Relaxed crystal structures

Co2CuGa2Ge (Cmmm), relaxed in r2SCAN:
{"group": "Cmmm", "cell": {"a": 5.135, "b": 8.212, "c": 4.031}, "sites": [["Ge", "2a", 0, 0, 0], ["Cu", "2b", 0.5, 0, 0], ["Co", "4e", 0.25, 0.25, 0], ["Ga", "4j", 0, 0.3031, 0.5]]}

Rh2CuTl2Sn (Cmmm), relaxed in r2SCAN:
{"group": "Cmmm", "cell": {"a": 5.79, "b": 8.941, "c": 4.613}, "sites": [["Sn", "2a", 0, 0, 0], ["Cu", "2b", 0.5, 0, 0], ["Rh", "4e", 0.25, 0.25, 0], ["Tl", "4j", 0, 0.3201, 0.5]]}

Ba2CuPtF2 (R3m), relaxed in r2SCAN:
{"group": "R3m", "cell": {"a": 4.331, "c": 24.862}, "sites": [["Ba", "3a", 0, 0, 0.093], ["Ba", "3a", 0, 0, 0.9083], ["Cu", "3a", 0, 0, 0.3348], ["Pt", "3a", 0, 0, 0.6656], ["F", "3a", 0, 0, 0.202], ["F", "3a", 0, 0, 0.7996]]}

Ba2CuPdF2 (R3m), relaxed in r2SCAN:
{"group": "R3m", "cell": {"a": 4.355, "c": 24.83}, "sites": [["Ba", "3a", 0, 0, 0.0925], ["Ba", "3a", 0, 0, 0.907], ["Cu", "3a", 0, 0, 0.3343], ["Pd", "3a", 0, 0, 0.6648], ["F", "3a", 0, 0, 0.2013], ["F", "3a", 0, 0, 0.7986]]}

La2CuPdO2 (R3m), relaxed in PBE:
{"group": "R3m", "cell": {"a": 4.168, "c": 22.916}, "sites": [["La", "3a", 0, 0, 0.1], ["La", "3a", 0, 0, 0.8987], ["Cu", "3a", 0, 0, 0.3335], ["Pd", "3a", 0, 0, 0.6636], ["O", "3a", 0, 0, 0.2039], ["O", "3a", 0, 0, 0.7937]]}

YCu2H (P4/nmm), relaxed in PBE:
{"group": "P4/nmm", "origin": 2, "cell": {"a": 3.829, "c": 7.763}, "sites": [["H", "2a", 0.75, 0.25, 0], ["Cu", "2b", 0.75, 0.25, 0.5], ["Y", "2c", 0.25, 0.25, 0.1547], ["Cu", "2c", 0.25, 0.25, 0.6978]]}

SrCuZnH (P4/nmm), relaxed in r2SCAN:
{"group": "P4/nmm", "origin": 2, "cell": {"a": 4.291, "c": 8.148}, "sites": [["H", "2a", 0.75, 0.25, 0], ["Zn", "2b", 0.75, 0.25, 0.5], ["Sr", "2c", 0.25, 0.25, 0.1605], ["Cu", "2c", 0.25, 0.25, 0.6317]]}

SrCuZnH (P4/nmm), relaxed in r2SCAN:
{"group": "P4/nmm", "origin": 2, "cell": {"a": 4.348, "c": 7.963}, "sites": [["H", "2a", 0.75, 0.25, 0], ["Cu", "2b", 0.75, 0.25, 0.5], ["Sr", "2c", 0.25, 0.25, 0.1639], ["Zn", "2c", 0.25, 0.25, 0.6199]]}

BaCuZnH (P4/nmm), relaxed in r2SCAN:
{"group": "P4/nmm", "origin": 2, "cell": {"a": 4.516, "c": 8.515}, "sites": [["H", "2a", 0.75, 0.25, 0], ["Cu", "2b", 0.75, 0.25, 0.5], ["Ba", "2c", 0.25, 0.25, 0.172], ["Zn", "2c", 0.25, 0.25, 0.5944]]}

Sr3Cu3ZnH (R3m), relaxed in r2SCAN:
{"group": "R3m", "cell": {"a": 4.241, "c": 36.622}, "sites": [["Sr", "3a", 0, 0, 0], ["Sr", "3a", 0, 0, 0.1242], ["Sr", "3a", 0, 0, 0.8857], ["Cu", "3a", 0, 0, 0.2738], ["Cu", "3a", 0, 0, 0.6073], ["Cu", "3a", 0, 0, 0.3954], ["Zn", "3a", 0, 0, 0.7279], ["H", "3a", 0, 0, 0.8168]]}

CoNiCuGa3 (P2/m), relaxed in r2SCAN:
{"group": "P2/m", "cell": {"a": 4.844, "b": 4.009, "c": 4.935, "beta": 117.61}, "sites": [["Ga", "1a", 0, 0, 0], ["Co", "1d", 0.5, 0, 0], ["Ni", "1c", 0, 0, 0.5], ["Cu", "1g", 0.5, 0, 0.5], ["Ga", "2n", 0.3168, 0.5, 0.6982]]}

RuCu2Ga3 (Cmmm), relaxed in PBE:
{"group": "Cmmm", "cell": {"a": 4.993, "b": 9.342, "c": 4.185}, "sites": [["Ga", "2a", 0, 0, 0], ["Ru", "2b", 0.5, 0, 0], ["Cu", "4e", 0.25, 0.25, 0], ["Ga", "4j", 0, 0.3482, 0.5]]}

CoNiCuAl3 (P2/m), relaxed in PBE:
{"group": "P2/m", "cell": {"a": 4.871, "b": 4.033, "c": 4.96, "beta": 117.16}, "sites": [["Al", "1a", 0, 0, 0], ["Co", "1d", 0.5, 0, 0], ["Ni", "1c", 0, 0, 0.5], ["Cu", "1g", 0.5, 0, 0.5], ["Al", "2n", 0.3157, 0.5, 0.6996]]}

Nb2CuN (P63/mmc), relaxed in PBE:
{"group": "P6_3/mmc", "cell": {"a": 3.138, "c": 13.016}, "sites": [["N", "2a", 0, 0, 0], ["Cu", "2d", "1/3", "2/3", 0.75], ["Nb", "4f", "1/3", "2/3", 0.0897]]}
